Relaxed structures from a DFT study of an adlayer of NH3 on Si-terminated CoSi2(111)

They can include metastable forms and reference structures, such as a clean host or a free molecule. Learned potentials proposed many of the starting structures, and made any amorphous part.

A slab (Co36H3NSi72), relaxed in rev-vdW-DF2 with the first 54 atoms held:
112
Lattice="11.3475 0 0 -5.6737 9.8272 0 0 0 27.5" pbc="T T F"
Si 0 2.184 6
Si 3.783 2.184 6
Si 7.565 2.184 6
Si -1.891 5.46 6
Si 1.891 5.46 6
Si 5.674 5.46 6
Si -3.782 8.735 6
Si 0 8.735 6
Si 3.783 8.735 6
Co 1.891 1.092 6.772
Co 5.674 1.092 6.772
Co 9.456 1.092 6.772
Co 0 4.368 6.772
Co 3.783 4.368 6.772
Co 7.565 4.368 6.772
Co -1.891 7.643 6.772
Co 1.891 7.643 6.772
Co 5.674 7.643 6.772
Si 0 0 7.544
Si 3.783 0 7.544
Si 7.565 0 7.544
Si -1.891 3.276 7.544
Si 1.891 3.276 7.544
Si 5.674 3.276 7.544
Si -3.783 6.552 7.544
Si 0 6.552 7.544
Si 3.783 6.552 7.544
Si 1.891 1.092 9.088
Si 5.674 1.092 9.088
Si 9.456 1.092 9.088
Si 0 4.368 9.088
Si 3.783 4.368 9.088
Si 7.565 4.368 9.088
Si -1.891 7.643 9.088
Si 1.891 7.643 9.088
Si 5.674 7.643 9.088
Co 0 0 9.861
Co 3.783 0 9.861
Co 7.565 0 9.861
Co -1.891 3.276 9.861
Co 1.891 3.276 9.861
Co 5.674 3.276 9.861
Co -3.783 6.552 9.861
Co 0 6.552 9.861
Co 3.783 6.552 9.861
Si 0 2.184 10.633
Si 3.783 2.184 10.633
Si 7.565 2.184 10.633
Si -1.891 5.46 10.633
Si 1.891 5.46 10.633
Si 5.674 5.46 10.633
Si -3.782 8.735 10.633
Si 0 8.735 10.633
Si 3.783 8.735 10.633
Si -1.858 3.257 12.189
Si 1.924 3.258 12.192
Si 5.708 3.257 12.193
Si -3.749 6.531 12.193
Si 0.033 6.531 12.193
Si 3.816 6.532 12.195
Si -5.641 9.808 12.192
Si -1.859 9.809 12.184
Si 1.925 9.81 12.193
Co 0.026 2.169 12.932
Co 3.813 2.169 12.941
Co 7.6 2.17 12.933
Co -1.861 5.437 12.933
Co 1.921 5.443 12.945
Co 5.704 5.442 12.946
Co -3.754 8.716 12.941
Co 0.032 8.717 12.94
Co 3.812 8.718 12.945
Si 1.917 1.077 13.693
Si 5.699 1.078 13.693
Si 9.482 1.079 13.714
Si 0.024 4.353 13.714
Si 3.807 4.355 13.715
Si 7.591 4.353 13.716
Si -1.866 7.63 13.695
Si 1.917 7.629 13.715
Si 5.697 7.629 13.715
Si 0.017 2.175 15.247
Si 7.597 2.175 15.246
Si -1.867 5.439 15.247
Si 3.807 2.179 15.261
Si 1.914 5.445 15.264
Si 5.701 5.444 15.266
Si -3.766 8.717 15.261
Si 0.033 8.717 15.261
Si 3.807 8.723 15.264
Co 1.91 1.081 15.982
Co 5.7 1.082 15.983
Co 9.479 1.081 16.019
Co 0.021 4.355 16.02
Co 3.805 4.358 16.023
Co 7.59 4.354 16.023
Co -1.869 7.629 15.985
Co 1.916 7.63 16.023
Co 5.694 7.629 16.023
Si 7.577 0 16.683
Si -1.872 3.266 16.699
Si 1.904 3.257 16.685
Si 5.695 3.256 16.683
Si -3.754 6.544 16.684
Si 0.006 6.543 16.684
Si 3.8 6.542 16.698
Si -5.65 9.826 16.685
Si -1.872 9.818 16.655
N 3.802 0.009 18.644
H 3.804 0.981 18.982
H -2.71 9.359 19.001
H -1.034 9.357 19

A slab (Co36H3NSi72), relaxed in rev-vdW-DF2 with the first 54 atoms held:
112
Lattice="11.3475 0 0 -5.6737 9.8272 0 0 0 27.5" pbc="T T F"
Si 0 2.184 6
Si 3.783 2.184 6
Si 7.565 2.184 6
Si -1.891 5.46 6
Si 1.891 5.46 6
Si 5.674 5.46 6
Si -3.782 8.735 6
Si 0 8.735 6
Si 3.783 8.735 6
Co 1.891 1.092 6.772
Co 5.674 1.092 6.772
Co 9.456 1.092 6.772
Co 0 4.368 6.772
Co 3.783 4.368 6.772
Co 7.565 4.368 6.772
Co -1.891 7.643 6.772
Co 1.891 7.643 6.772
Co 5.674 7.643 6.772
Si 0 0 7.544
Si 3.783 0 7.544
Si 7.565 0 7.544
Si -1.891 3.276 7.544
Si 1.891 3.276 7.544
Si 5.674 3.276 7.544
Si -3.783 6.552 7.544
Si 0 6.552 7.544
Si 3.783 6.552 7.544
Si 1.891 1.092 9.088
Si 5.674 1.092 9.088
Si 9.456 1.092 9.088
Si 0 4.368 9.088
Si 3.783 4.368 9.088
Si 7.565 4.368 9.088
Si -1.891 7.643 9.088
Si 1.891 7.643 9.088
Si 5.674 7.643 9.088
Co 0 0 9.861
Co 3.783 0 9.861
Co 7.565 0 9.861
Co -1.891 3.276 9.861
Co 1.891 3.276 9.861
Co 5.674 3.276 9.861
Co -3.783 6.552 9.861
Co 0 6.552 9.861
Co 3.783 6.552 9.861
Si 0 2.184 10.633
Si 3.783 2.184 10.633
Si 7.565 2.184 10.633
Si -1.891 5.46 10.633
Si 1.891 5.46 10.633
Si 5.674 5.46 10.633
Si -3.782 8.735 10.633
Si 0 8.735 10.633
Si 3.783 8.735 10.633
Si -1.859 3.255 12.193
Si 1.924 3.256 12.195
Si 5.707 3.255 12.193
Si -3.751 6.533 12.184
Si 0.033 6.534 12.193
Si 3.814 6.532 12.192
Si -5.641 9.809 12.192
Si -1.857 9.808 12.193
Si 1.924 9.808 12.189
Co 0.029 2.167 12.945
Co 3.812 2.166 12.946
Co 7.595 2.161 12.933
Co -1.86 5.441 12.94
Co 1.92 5.442 12.945
Co 5.702 5.44 12.94
Co -3.752 8.72 12.94
Co 0.034 8.721 12.933
Co 3.808 8.72 12.932
Si 1.915 1.079 13.715
Si 5.699 1.077 13.716
Si 9.48 1.077 13.714
Si 0.025 4.353 13.715
Si 3.805 4.353 13.715
Si 7.59 4.354 13.694
Si -1.867 7.629 13.694
Si 1.916 7.63 13.714
Si 5.699 7.629 13.693
Si 7.589 2.161 15.246
Si 0.031 8.725 15.246
Si 3.799 8.725 15.247
Si 0.022 2.169 15.264
Si 3.809 2.168 15.266
Si -1.86 5.441 15.261
Si 1.915 5.447 15.264
Si 5.689 5.441 15.261
Si -3.759 8.731 15.261
Co 1.913 1.082 16.022
Co 5.698 1.077 16.023
Co 9.477 1.078 16.019
Co 0.024 4.354 16.023
Co 3.802 4.353 16.022
Co 7.587 4.351 15.983
Co -1.867 7.633 15.983
Co 1.913 7.632 16.019
Co 5.692 7.632 15.982
Si -1.886 3.266 16.683
Si 1.908 3.266 16.697
Si 5.701 3.268 16.684
Si -3.765 6.541 16.654
Si 3.805 6.55 16.685
Si 0.011 6.551 16.683
Si -5.661 9.808 16.685
Si -1.871 9.807 16.684
Si 1.909 9.817 16.699
N -3.768 6.542 18.643
H 6.747 6.048 18.991
H -2.925 6.069 18.995
H -3.781 7.51 18.992

A slab (Co36H12N4Si72), relaxed in rev-vdW-DF2 with the first 54 atoms held:
124
Lattice="11.3475 0 0 -5.6737 9.8272 0 0 0 27.5" pbc="T T F"
Si 0 2.184 6
Si 3.783 2.184 6
Si 7.565 2.184 6
Si -1.891 5.46 6
Si 1.891 5.46 6
Si 5.674 5.46 6
Si -3.782 8.735 6
Si 0 8.735 6
Si 3.783 8.735 6
Co 1.891 1.092 6.772
Co 5.674 1.092 6.772
Co 9.456 1.092 6.772
Co 0 4.368 6.772
Co 3.783 4.368 6.772
Co 7.565 4.368 6.772
Co -1.891 7.643 6.772
Co 1.891 7.643 6.772
Co 5.674 7.643 6.772
Si 0 0 7.544
Si 3.783 0 7.544
Si 7.565 0 7.544
Si -1.891 3.276 7.544
Si 1.891 3.276 7.544
Si 5.674 3.276 7.544
Si -3.783 6.552 7.544
Si 0 6.552 7.544
Si 3.783 6.552 7.544
Si 1.891 1.092 9.088
Si 5.674 1.092 9.088
Si 9.456 1.092 9.088
Si 0 4.368 9.088
Si 3.783 4.368 9.088
Si 7.565 4.368 9.088
Si -1.891 7.643 9.088
Si 1.891 7.643 9.088
Si 5.674 7.643 9.088
Co 0 0 9.861
Co 3.783 0 9.861
Co 7.565 0 9.861
Co -1.891 3.276 9.861
Co 1.891 3.276 9.861
Co 5.674 3.276 9.861
Co -3.783 6.552 9.861
Co 0 6.552 9.861
Co 3.783 6.552 9.861
Si 0 2.184 10.633
Si 3.783 2.184 10.633
Si 7.565 2.184 10.633
Si -1.891 5.46 10.633
Si 1.891 5.46 10.633
Si 5.674 5.46 10.633
Si -3.782 8.735 10.633
Si 0 8.735 10.633
Si 3.783 8.735 10.633
Si -1.863 3.265 12.188
Si 1.924 3.255 12.191
Si 5.703 3.258 12.196
Si -3.759 6.534 12.191
Si 0.029 6.535 12.192
Si 3.807 6.531 12.188
Si -5.644 9.81 12.188
Si -1.856 9.809 12.188
Si 1.924 9.816 12.191
Co 0.024 2.168 12.931
Co 3.815 2.162 12.948
Co 7.594 2.176 12.949
Co -1.872 5.449 12.941
Co 1.917 5.435 12.94
Co 5.691 5.442 12.948
Co -3.754 8.723 12.933
Co 0.036 8.724 12.942
Co 3.812 8.717 12.931
Si 1.912 1.081 13.691
Si 5.697 1.08 13.711
Si 9.477 1.08 13.69
Si 0.011 4.356 13.695
Si 3.801 4.354 13.711
Si 7.585 4.357 13.71
Si -1.865 7.64 13.693
Si 1.919 7.622 13.695
Si 5.694 7.631 13.69
Si 3.809 8.72 15.249
Si 0.011 2.169 15.251
Si 3.805 2.166 15.272
Si 7.589 2.182 15.274
Si 1.896 5.421 15.262
Si 5.684 5.449 15.274
Si -1.893 5.476 15.265
Si -3.765 8.736 15.251
Si 0.05 8.727 15.267
Co 1.896 1.093 15.981
Co 5.707 1.082 16.015
Co 9.47 1.07 15.98
Co 3.788 4.345 16.015
Co -0.016 4.355 15.99
Co 7.573 4.374 16.015
Co 1.926 7.61 15.991
Co 5.702 7.639 15.979
Co -1.865 7.665 15.987
Si 0.011 6.544 16.639
Si 3.798 0.004 16.661
Si 1.871 3.278 16.695
Si 5.684 3.269 16.7
Si 9.459 3.268 16.66
Si 3.801 6.538 16.658
Si -3.751 6.57 16.695
Si -5.663 9.82 16.674
Si 1.913 9.792 16.696
N 3.607 0.433 18.647
N 9.179 2.899 18.645
N 4.254 6.492 18.646
H 3.48 1.456 18.673
H 8.357 2.276 18.674
H 5.205 6.092 18.683
N -0.008 6.567 18.686
H -1.359 2.389 19.02
H 0.529 5.761 19.033
H -0.985 6.511 19.001
H 0.422 7.446 19.003
H 4.29 7.452 19.011
H -2.919 9.817 19.014
H 4.43 0.174 19.205
H 8.988 3.747 19.194
H 3.613 5.908 19.198

A slab (Co36H12N4Si72), relaxed in rev-vdW-DF2 with the first 54 atoms held:
124
Lattice="11.3475 0 0 -5.6737 9.8272 0 0 0 27.5" pbc="T T F"
Si 0 2.184 6
Si 3.783 2.184 6
Si 7.565 2.184 6
Si -1.891 5.46 6
Si 1.891 5.46 6
Si 5.674 5.46 6
Si -3.782 8.735 6
Si 0 8.735 6
Si 3.783 8.735 6
Co 1.891 1.092 6.772
Co 5.674 1.092 6.772
Co 9.456 1.092 6.772
Co 0 4.368 6.772
Co 3.783 4.368 6.772
Co 7.565 4.368 6.772
Co -1.891 7.643 6.772
Co 1.891 7.643 6.772
Co 5.674 7.643 6.772
Si 0 0 7.544
Si 3.783 0 7.544
Si 7.565 0 7.544
Si -1.891 3.276 7.544
Si 1.891 3.276 7.544
Si 5.674 3.276 7.544
Si -3.783 6.552 7.544
Si 0 6.552 7.544
Si 3.783 6.552 7.544
Si 1.891 1.092 9.088
Si 5.674 1.092 9.088
Si 9.456 1.092 9.088
Si 0 4.368 9.088
Si 3.783 4.368 9.088
Si 7.565 4.368 9.088
Si -1.891 7.643 9.088
Si 1.891 7.643 9.088
Si 5.674 7.643 9.088
Co 0 0 9.861
Co 3.783 0 9.861
Co 7.565 0 9.861
Co -1.891 3.276 9.861
Co 1.891 3.276 9.861
Co 5.674 3.276 9.861
Co -3.783 6.552 9.861
Co 0 6.552 9.861
Co 3.783 6.552 9.861
Si 0 2.184 10.633
Si 3.783 2.184 10.633
Si 7.565 2.184 10.633
Si -1.891 5.46 10.633
Si 1.891 5.46 10.633
Si 5.674 5.46 10.633
Si -3.782 8.735 10.633
Si 0 8.735 10.633
Si 3.783 8.735 10.633
Si -1.861 3.255 12.186
Si 1.919 3.263 12.191
Si 5.698 3.257 12.184
Si -3.756 6.536 12.188
Si 0.035 6.538 12.19
Si 3.812 6.538 12.194
Si -5.647 9.809 12.194
Si -1.86 9.808 12.191
Si 1.922 9.808 12.193
Co 0.025 2.168 12.942
Co 3.803 2.165 12.929
Co 7.59 2.169 12.933
Co -1.863 5.444 12.922
Co 5.701 5.443 12.934
Co -3.757 8.719 12.941
Co 1.919 5.455 12.952
Co 0.036 8.716 12.95
Co 3.805 8.718 12.962
Si 1.908 1.077 13.719
Si 5.69 1.083 13.694
Si 9.476 1.081 13.699
Si 0.023 4.355 13.682
Si 3.805 4.35 13.693
Si 7.584 4.354 13.678
Si -1.869 7.634 13.684
Si 1.913 7.633 13.745
Si 5.695 7.63 13.702
Si 3.785 2.167 15.244
Si -1.87 5.452 15.228
Si 0.013 2.18 15.269
Si 7.579 2.179 15.251
Si 5.694 5.445 15.254
Si 1.915 5.455 15.278
Si -3.761 8.72 15.269
Si 0.025 8.728 15.274
Si 3.802 8.725 15.29
Co 1.898 1.08 16.034
Co 5.676 1.094 15.988
Co 9.464 1.089 15.994
Co 3.8 4.345 15.987
Co 0.012 4.366 15.966
Co 7.593 4.367 15.962
Co -1.872 7.63 15.969
Co 5.691 7.627 15.998
Co 1.915 7.641 16.074
Si 5.681 3.267 16.647
Si 3.79 0.006 16.681
Si 7.556 0.024 16.702
Si -1.879 3.281 16.664
Si 1.91 3.262 16.683
Si -3.761 6.542 16.666
Si -0.005 6.537 16.672
Si 3.81 6.516 16.704
Si -5.663 9.821 16.688
N 6.099 3.524 18.632
H 4.279 9.015 18.596
N 5.166 9.542 18.649
N 1.615 3.781 18.653
H 1.771 4.8 18.68
H -0.643 8.947 18.695
N -1.602 9.324 18.654
H 7.026 3.102 18.79
H 6.184 4.54 18.778
H 0.627 3.605 18.881
H -2.253 8.557 18.875
H 10.664 0.607 19.128
H 5.856 8.977 19.158
H 3.972 0.269 19.325
H 5.409 3.125 19.282
H 2.237 3.317 19.327

A slab (Co36H12N4Si72), relaxed in rev-vdW-DF2 with the first 54 atoms held:
124
Lattice="11.3475 0 0 -5.6737 9.8272 0 0 0 27.5" pbc="T T F"
Si 0 2.184 6
Si 3.783 2.184 6
Si 7.565 2.184 6
Si -1.891 5.46 6
Si 1.891 5.46 6
Si 5.674 5.46 6
Si -3.782 8.735 6
Si 0 8.735 6
Si 3.783 8.735 6
Co 1.891 1.092 6.772
Co 5.674 1.092 6.772
Co 9.456 1.092 6.772
Co 0 4.368 6.772
Co 3.783 4.368 6.772
Co 7.565 4.368 6.772
Co -1.891 7.643 6.772
Co 1.891 7.643 6.772
Co 5.674 7.643 6.772
Si 0 0 7.544
Si 3.783 0 7.544
Si 7.565 0 7.544
Si -1.891 3.276 7.544
Si 1.891 3.276 7.544
Si 5.674 3.276 7.544
Si -3.783 6.552 7.544
Si 0 6.552 7.544
Si 3.783 6.552 7.544
Si 1.891 1.092 9.088
Si 5.674 1.092 9.088
Si 9.456 1.092 9.088
Si 0 4.368 9.088
Si 3.783 4.368 9.088
Si 7.565 4.368 9.088
Si -1.891 7.643 9.088
Si 1.891 7.643 9.088
Si 5.674 7.643 9.088
Co 0 0 9.861
Co 3.783 0 9.861
Co 7.565 0 9.861
Co -1.891 3.276 9.861
Co 1.891 3.276 9.861
Co 5.674 3.276 9.861
Co -3.783 6.552 9.861
Co 0 6.552 9.861
Co 3.783 6.552 9.861
Si 0 2.184 10.633
Si 3.783 2.184 10.633
Si 7.565 2.184 10.633
Si -1.891 5.46 10.633
Si 1.891 5.46 10.633
Si 5.674 5.46 10.633
Si -3.782 8.735 10.633
Si 0 8.735 10.633
Si 3.783 8.735 10.633
Si -1.865 3.264 12.193
Si 1.925 3.264 12.191
Si 5.704 3.259 12.19
Si -3.755 6.536 12.194
Si 0.029 6.529 12.191
Si 3.812 6.535 12.194
Si -5.645 9.82 12.19
Si -1.864 9.805 12.184
Si 1.922 9.806 12.184
Co 0.027 2.191 12.938
Co 3.811 2.164 12.935
Co 7.592 2.163 12.934
Co -3.762 8.722 12.941
Co 0.027 8.713 12.923
Co 3.816 8.721 12.941
Co -1.865 5.443 12.95
Co 1.917 5.442 12.95
Co 5.7 5.443 12.955
Si 1.911 1.082 13.683
Si 5.696 1.07 13.683
Si 9.479 1.081 13.683
Si 0.021 4.366 13.735
Si 3.801 4.353 13.695
Si 7.588 4.353 13.696
Si -1.875 7.636 13.697
Si 1.917 7.636 13.697
Si 5.695 7.624 13.72
Si 0.018 8.708 15.234
Si 0.02 2.208 15.252
Si 3.799 2.159 15.255
Si 7.587 2.161 15.252
Si 5.693 5.431 15.289
Si -1.871 5.456 15.278
Si 1.909 5.456 15.276
Si -3.783 8.737 15.264
Si 3.818 8.737 15.265
Co 1.886 1.093 15.969
Co 5.69 1.064 15.973
Co 9.495 1.094 15.969
Co 3.797 4.34 15.984
Co 7.583 4.341 15.986
Co 1.915 7.65 15.992
Co 5.689 7.615 16.036
Co -1.885 7.651 15.992
Co 0.016 4.388 16.06
Si -1.879 9.821 16.646
Si 1.904 9.823 16.644
Si 5.686 3.243 16.687
Si -1.877 3.26 16.682
Si 1.901 3.262 16.683
Si -3.761 6.549 16.675
Si 3.785 6.546 16.676
Si 0.01 6.592 16.711
Si -5.662 9.817 16.691
N 3.506 0.376 18.638
N 7.869 0.361 18.638
H 3.681 1.385 18.749
H -2.537 5.757 18.729
H 2.542 5.769 18.725
N -3.507 6.098 18.659
N 3.516 6.101 18.661
H 2.512 0.201 18.843
H 8.861 0.177 18.843
H 7.7 1.37 18.76
H 4.14 5.319 18.902
H 7.209 5.32 18.895
H -3.645 6.892 19.297
H 3.657 6.896 19.297
H 1.581 9.648 19.261
H -1.558 9.666 19.269

A slab (Co36H12N4Si72), relaxed in rev-vdW-DF2 with the first 54 atoms held:
124
Lattice="11.3475 0 0 -5.6737 9.8272 0 0 0 27.5" pbc="T T F"
Si 0 2.184 6
Si 3.783 2.184 6
Si 7.565 2.184 6
Si -1.891 5.46 6
Si 1.891 5.46 6
Si 5.674 5.46 6
Si -3.782 8.735 6
Si 0 8.735 6
Si 3.783 8.735 6
Co 1.891 1.092 6.772
Co 5.674 1.092 6.772
Co 9.456 1.092 6.772
Co 0 4.368 6.772
Co 3.783 4.368 6.772
Co 7.565 4.368 6.772
Co -1.891 7.643 6.772
Co 1.891 7.643 6.772
Co 5.674 7.643 6.772
Si 0 0 7.544
Si 3.783 0 7.544
Si 7.565 0 7.544
Si -1.891 3.276 7.544
Si 1.891 3.276 7.544
Si 5.674 3.276 7.544
Si -3.783 6.552 7.544
Si 0 6.552 7.544
Si 3.783 6.552 7.544
Si 1.891 1.092 9.088
Si 5.674 1.092 9.088
Si 9.456 1.092 9.088
Si 0 4.368 9.088
Si 3.783 4.368 9.088
Si 7.565 4.368 9.088
Si -1.891 7.643 9.088
Si 1.891 7.643 9.088
Si 5.674 7.643 9.088
Co 0 0 9.861
Co 3.783 0 9.861
Co 7.565 0 9.861
Co -1.891 3.276 9.861
Co 1.891 3.276 9.861
Co 5.674 3.276 9.861
Co -3.783 6.552 9.861
Co 0 6.552 9.861
Co 3.783 6.552 9.861
Si 0 2.184 10.633
Si 3.783 2.184 10.633
Si 7.565 2.184 10.633
Si -1.891 5.46 10.633
Si 1.891 5.46 10.633
Si 5.674 5.46 10.633
Si -3.782 8.735 10.633
Si 0 8.735 10.633
Si 3.783 8.735 10.633
Si 5.716 3.249 12.192
Si -1.866 3.262 12.189
Si 1.898 3.253 12.195
Si -3.756 6.537 12.18
Si 0.028 6.536 12.181
Si 3.808 6.56 12.195
Si -5.655 9.821 12.189
Si -1.871 9.807 12.176
Si 1.921 9.814 12.186
Co 3.806 2.163 12.927
Co -1.861 5.449 12.929
Co 1.916 5.445 12.943
Co 5.697 5.445 12.935
Co -3.768 8.721 12.925
Co 0.023 8.721 12.918
Co -0.005 2.169 12.977
Co 7.618 2.154 12.966
Co 3.806 8.753 12.981
Si 1.909 1.079 13.688
Si 5.691 1.076 13.679
Si 0.017 4.362 13.72
Si 3.799 4.353 13.678
Si 7.59 4.36 13.678
Si -1.877 7.639 13.677
Si 1.907 7.634 13.689
Si 5.691 7.626 13.706
Si 9.479 1.084 13.826
Si 3.796 2.16 15.238
Si -1.871 5.486 15.227
Si -3.772 8.721 15.219
Si 0.001 8.72 15.211
Si -0.011 2.176 15.293
Si 7.614 2.155 15.279
Si 5.691 5.435 15.252
Si 1.906 5.45 15.256
Si 3.797 8.771 15.304
Co 1.893 1.091 15.983
Co 5.693 1.093 15.969
Co 3.796 4.339 15.974
Co 0.025 4.377 16.042
Co 7.575 4.355 15.964
Co 1.905 7.636 15.983
Co 5.669 7.612 16.018
Co -1.888 7.658 15.98
Co 9.481 1.092 16.302
Si -1.889 3.407 16.628
Si 3.782 6.519 16.644
Si -1.886 9.826 16.64
Si 1.793 9.76 16.645
Si 1.918 3.266 16.67
Si 5.678 3.275 16.66
Si -3.768 6.553 16.65
Si -0.012 6.58 16.679
Si -5.551 9.742 16.659
N 9.489 1.157 18.424
N 3.89 0.391 18.629
H 2.449 5.797 18.622
N 3.379 6.246 18.613
H 4.028 1.411 18.691
N 7.77 6.185 18.651
H 9.515 0.208 18.818
H 8.643 1.628 18.772
H 10.31 1.672 18.767
H -2.605 5.872 18.779
H 7.143 5.406 18.894
H 4.056 5.602 19.043
H -0.969 9.747 19.043
H 3.023 0.134 19.117
H 3.327 7.13 19.134
H -3.764 7.007 19.239

A slab (Co36H18N6Si72), relaxed in rev-vdW-DF2 with the first 54 atoms held:
132
Lattice="11.3475 0 0 -5.6737 9.8272 0 0 0 27.5" pbc="T T F"
Si 0 2.184 6
Si 3.783 2.184 6
Si 7.565 2.184 6
Si -1.891 5.46 6
Si 1.891 5.46 6
Si 5.674 5.46 6
Si -3.782 8.735 6
Si 0 8.735 6
Si 3.783 8.735 6
Co 1.891 1.092 6.772
Co 5.674 1.092 6.772
Co 9.456 1.092 6.772
Co 0 4.368 6.772
Co 3.783 4.368 6.772
Co 7.565 4.368 6.772
Co -1.891 7.643 6.772
Co 1.891 7.643 6.772
Co 5.674 7.643 6.772
Si 0 0 7.544
Si 3.783 0 7.544
Si 7.565 0 7.544
Si -1.891 3.276 7.544
Si 1.891 3.276 7.544
Si 5.674 3.276 7.544
Si -3.783 6.552 7.544
Si 0 6.552 7.544
Si 3.783 6.552 7.544
Si 1.891 1.092 9.088
Si 5.674 1.092 9.088
Si 9.456 1.092 9.088
Si 0 4.368 9.088
Si 3.783 4.368 9.088
Si 7.565 4.368 9.088
Si -1.891 7.643 9.088
Si 1.891 7.643 9.088
Si 5.674 7.643 9.088
Co 0 0 9.861
Co 3.783 0 9.861
Co 7.565 0 9.861
Co -1.891 3.276 9.861
Co 1.891 3.276 9.861
Co 5.674 3.276 9.861
Co -3.783 6.552 9.861
Co 0 6.552 9.861
Co 3.783 6.552 9.861
Si 0 2.184 10.633
Si 3.783 2.184 10.633
Si 7.565 2.184 10.633
Si -1.891 5.46 10.633
Si 1.891 5.46 10.633
Si 5.674 5.46 10.633
Si -3.782 8.735 10.633
Si 0 8.735 10.633
Si 3.783 8.735 10.633
Si -1.863 3.249 12.192
Si 1.919 3.266 12.192
Si 5.704 3.259 12.189
Si -3.744 6.532 12.192
Si 0.03 6.534 12.189
Si 3.82 6.537 12.192
Si -5.644 9.809 12.19
Si -1.868 9.815 12.191
Si 1.915 9.804 12.192
Co 0.029 2.166 12.939
Co 3.805 2.178 12.938
Co 7.588 2.158 12.938
Co -1.858 5.432 12.939
Co 5.712 5.445 12.938
Co 1.926 5.455 12.938
Co -3.756 8.717 12.939
Co 0.013 8.72 12.939
Co 3.808 8.722 12.94
Si 1.917 1.079 13.697
Si 5.686 1.076 13.695
Si 9.475 1.084 13.7
Si 7.593 4.35 13.694
Si 0.032 4.351 13.695
Si 3.804 4.364 13.695
Si -1.88 7.623 13.697
Si 1.91 7.642 13.695
Si 5.692 7.628 13.698
Si 0.036 2.163 15.269
Si 3.795 2.197 15.264
Si 7.563 2.158 15.264
Si -1.847 5.418 15.265
Si 5.714 5.443 15.264
Si 1.919 5.489 15.264
Si -3.783 8.713 15.268
Si -0.023 8.715 15.268
Si 3.799 8.745 15.27
Co 1.915 1.068 15.991
Co 5.661 1.081 15.989
Co 9.478 1.1 15.995
Co 7.591 4.338 15.986
Co 0.055 4.355 15.988
Co 3.808 4.383 15.988
Co -1.902 7.598 15.99
Co 5.669 7.635 15.992
Co 1.887 7.673 15.988
Si 7.561 0.01 16.664
Si -1.866 3.269 16.667
Si 1.923 3.276 16.66
Si 5.682 3.269 16.719
Si 0.01 6.545 16.717
Si 7.569 6.524 16.667
Si 3.784 6.557 16.667
Si -5.663 9.822 16.729
Si -1.889 9.807 16.665
N 7.682 0.486 18.714
H 7.28 1.435 18.733
N 2.231 2.919 18.71
N -1.646 3.677 18.718
H -1.269 4.639 18.703
H 6.415 5.595 18.724
N 7.048 6.409 18.72
H 2.296 6.479 18.711
N 3.321 6.611 18.723
H -1.116 8.56 18.728
N -1.736 9.386 18.72
H 3.251 2.772 18.757
H 1.741 2.042 18.933
H 6.517 7.265 18.932
H 8.683 0.523 18.956
H -0.942 3.058 19.14
H 3.524 7.544 19.102
H -2.658 9.104 19.078
H 4.323 0.318 19.299
H 8.825 3.634 19.257
H 3.781 5.889 19.296
H 1.964 3.671 19.361
H -3.546 6.259 19.405
H 1.491 9.71 19.369
